Relaxed structures: P6/mmm YSi2(11-20) on Fm-3m Al(110)

4 cells of YSi2(11-20) on 10 of Al(110), with [0001] along [001]; the film is strained by +0.1% and −0.2% in the plane and +0.3% along its normal. The learned potential PET-MAD placed the film on the substrate, for up to three pairs of terminations. DFT then relaxed up to 6 Å on each side of the interface, with the rest of the substrate held and the rest of the film rigid, and the same atoms of each slab alone.

The interface (90 Al, 48 Si and 24 Y atoms), relaxed in r2SCAN+rVV10:
162
Lattice="0 7.9555 0 -14.0635 0 0 0 0 38.4" pbc="T T F"
Al -11.251 0.001 7.37
Al -8.438 0.001 7.37
Al -5.626 0.001 7.37
Al -2.813 0.001 7.37
Al 0 0.001 7.37
Al -11.251 3.978 7.37
Al -8.438 3.978 7.37
Al -5.626 3.978 7.37
Al -2.813 3.978 7.37
Al 0 3.978 7.37
Al -12.658 1.988 8.689
Al -9.845 1.988 8.689
Al -7.033 1.988 8.689
Al -4.22 1.988 8.689
Al -1.407 1.988 8.689
Al -12.658 5.965 8.689
Al -9.845 5.965 8.689
Al -7.033 5.965 8.689
Al -4.22 5.965 8.689
Al -1.407 5.965 8.689
Al -11.25 3.976 10.161
Al -8.437 3.976 10.161
Al -5.624 3.976 10.161
Al -2.812 3.976 10.161
Al 0.001 3.976 10.161
Al -11.25 7.954 10.161
Al -8.437 7.954 10.161
Al -5.624 7.954 10.161
Al -2.812 7.954 10.161
Al 0.001 7.954 10.161
Al -12.656 1.987 11.531
Al -9.843 1.987 11.531
Al -7.031 1.987 11.531
Al -4.218 1.987 11.531
Al -1.405 1.987 11.531
Al -12.656 5.965 11.531
Al -9.843 5.965 11.531
Al -7.031 5.965 11.531
Al -4.218 5.965 11.531
Al -1.405 5.965 11.531
Al -11.251 0 12.972
Al -8.438 0 12.972
Al -5.625 0 12.972
Al -2.813 0 12.972
Al 0 0 12.972
Al -11.251 3.978 12.972
Al -8.438 3.978 12.972
Al -5.625 3.978 12.972
Al -2.813 3.978 12.972
Al 0 3.978 12.972
Al -12.658 1.99 14.412
Al -9.854 1.99 14.412
Al -7.046 1.99 14.393
Al -4.206 1.99 14.393
Al -1.398 1.99 14.412
Al -12.658 5.968 14.412
Al -9.854 5.967 14.412
Al -7.046 5.968 14.393
Al -4.206 5.968 14.393
Al -1.398 5.967 14.412
Al -5.626 0.003 15.737
Al -5.626 3.98 15.737
Al -11.248 0.002 15.833
Al -8.468 0.002 15.816
Al -2.785 0.002 15.816
Al -0.004 0.002 15.833
Al -11.248 3.98 15.833
Al -8.468 3.98 15.816
Al -2.785 3.98 15.816
Al -0.004 3.98 15.833
Al -7.038 1.993 17.238
Al -4.215 1.993 17.238
Al -7.038 5.971 17.238
Al -4.215 5.971 17.238
Al -12.659 1.992 17.302
Al -12.659 5.969 17.302
Al -9.816 1.993 17.38
Al -1.438 1.993 17.38
Al -9.816 5.97 17.38
Al -1.438 5.971 17.38
Al -5.627 0.004 18.471
Al -5.627 3.982 18.471
Al -11.19 0.003 18.643
Al -0.064 0.003 18.642
Al -11.19 3.981 18.643
Al -0.064 3.981 18.642
Al -8.34 0.006 18.66
Al -2.915 0.006 18.66
Al -8.34 3.984 18.66
Al -2.915 3.984 18.66
Si -6.834 0.015 20.807
Si -4.423 0.014 20.807
Si -6.834 3.993 20.807
Si -4.423 3.991 20.807
Si -13.827 0.015 21.091
Si -11.495 0.014 21.091
Y -9.212 2.002 21.069
Y -2.046 2.002 21.069
Si -13.827 3.993 21.091
Si -11.495 3.992 21.091
Y -9.212 5.98 21.069
Y -2.046 5.98 21.069
Si -7.933 0.013 22.938
Si -3.325 0.015 22.938
Y -5.629 2.003 22.929
Si -7.933 3.991 22.938
Si -3.325 3.992 22.938
Y -5.629 5.981 22.929
Si -10.28 0.015 23.069
Si -0.978 0.013 23.069
Y -12.661 2.004 23.093
Si -10.28 3.992 23.069
Si -0.978 3.991 23.069
Y -12.661 5.981 23.093
Si -6.79 0.016 24.986
Si -4.471 0.013 24.985
Y -9.119 2.003 25.047
Y -2.141 2.003 25.048
Si -6.79 3.994 24.986
Si -4.471 3.991 24.985
Y -9.119 5.981 25.048
Y -2.141 5.981 25.048
Si -13.819 0.016 25.055
Si -11.506 0.013 25.054
Si -13.819 3.994 25.055
Si -11.506 3.991 25.054
Si -10.308 0.017 27.029
Si -7.985 0.011 27.031
Si -3.277 0.017 27.029
Si -0.953 0.011 27.031
Y -12.661 2.003 27.019
Y -5.63 2.003 27.019
Si -10.308 3.995 27.029
Si -7.985 3.989 27.031
Si -3.277 3.995 27.029
Si -0.953 3.989 27.031
Y -12.661 5.981 27.019
Y -5.63 5.981 27.019
Si -13.864 0.017 29.049
Si -11.459 0.012 29.05
Si -6.832 0.017 29.049
Si -4.428 0.012 29.05
Si -13.864 3.995 29.049
Si -11.459 3.99 29.05
Si -6.832 3.995 29.049
Si -4.428 3.99 29.05
Y -9.146 2.001 29.075
Y -2.115 2.001 29.075
Y -9.146 5.979 29.075
Y -2.115 5.979 29.075
Y -12.664 2.003 30.865
Y -5.633 2.003 30.865
Y -12.664 5.981 30.865
Y -5.633 5.981 30.865
Si -10.367 0.008 31.132
Si -7.928 0.013 31.134
Si -3.335 0.008 31.132
Si -0.896 0.013 31.134
Si -10.367 3.986 31.132
Si -7.928 3.99 31.134
Si -3.335 3.986 31.132
Si -0.896 3.99 31.134

The strained slab of P6/mmm YSi2(11-20) alone (48 Si and 24 Y atoms), relaxed in r2SCAN+rVV10:
72
Lattice="0 7.9555 0 -14.0635 0 0 0 0 24" pbc="T T F"
Si -13.874 0.019 6.894
Si -11.456 0.017 6.894
Si -6.842 0.019 6.894
Si -4.425 0.017 6.894
Si -13.874 3.997 6.894
Si -11.456 3.994 6.894
Si -6.842 3.997 6.894
Si -4.425 3.994 6.894
Y -9.149 2.007 7.158
Y -2.118 2.007 7.158
Y -9.149 5.985 7.158
Y -2.118 5.984 7.158
Si -10.343 0.018 8.981
Si -7.957 0.017 8.98
Si -3.311 0.018 8.981
Si -0.926 0.017 8.981
Y -12.666 2.007 8.999
Y -5.634 2.007 8.999
Si -10.343 3.996 8.981
Si -7.957 3.995 8.98
Si -3.311 3.996 8.981
Si -0.925 3.995 8.981
Y -12.666 5.985 8.999
Y -5.634 5.985 8.999
Si -13.825 0.019 11
Si -11.51 0.016 10.998
Si -6.794 0.019 11
Si -4.479 0.016 10.998
Y -9.152 2.007 11.007
Y -2.12 2.007 11.007
Si -13.825 3.997 11
Si -11.51 3.994 10.998
Si -6.794 3.997 11
Si -4.479 3.994 10.998
Y -9.152 5.985 11.007
Y -2.12 5.985 11.007
Si -10.314 0.021 12.999
Si -7.991 0.015 13.001
Si -3.283 0.021 12.999
Si -0.959 0.015 13.001
Y -12.667 2.007 12.99
Y -5.636 2.007 12.99
Si -10.314 3.999 12.999
Si -7.991 3.993 13.001
Si -3.283 3.999 12.999
Si -0.959 3.993 13.001
Y -12.667 5.985 12.99
Y -5.636 5.985 12.99
Si -13.87 0.021 15.02
Si -11.465 0.016 15.02
Si -6.838 0.021 15.02
Si -4.434 0.016 15.02
Y -9.152 2.005 15.046
Y -2.121 2.005 15.046
Si -13.87 3.999 15.02
Si -11.465 3.993 15.02
Si -6.838 3.999 15.02
Si -4.434 3.993 15.02
Y -9.152 5.983 15.046
Y -2.121 5.983 15.046
Y -12.67 2.007 16.835
Y -5.639 2.007 16.835
Y -12.67 5.985 16.835
Y -5.639 5.985 16.835
Si -10.373 0.012 17.102
Si -7.934 0.016 17.105
Si -3.341 0.012 17.102
Si -0.902 0.016 17.105
Si -10.373 3.99 17.102
Si -7.934 3.994 17.105
Si -3.341 3.99 17.102
Si -0.902 3.994 17.105
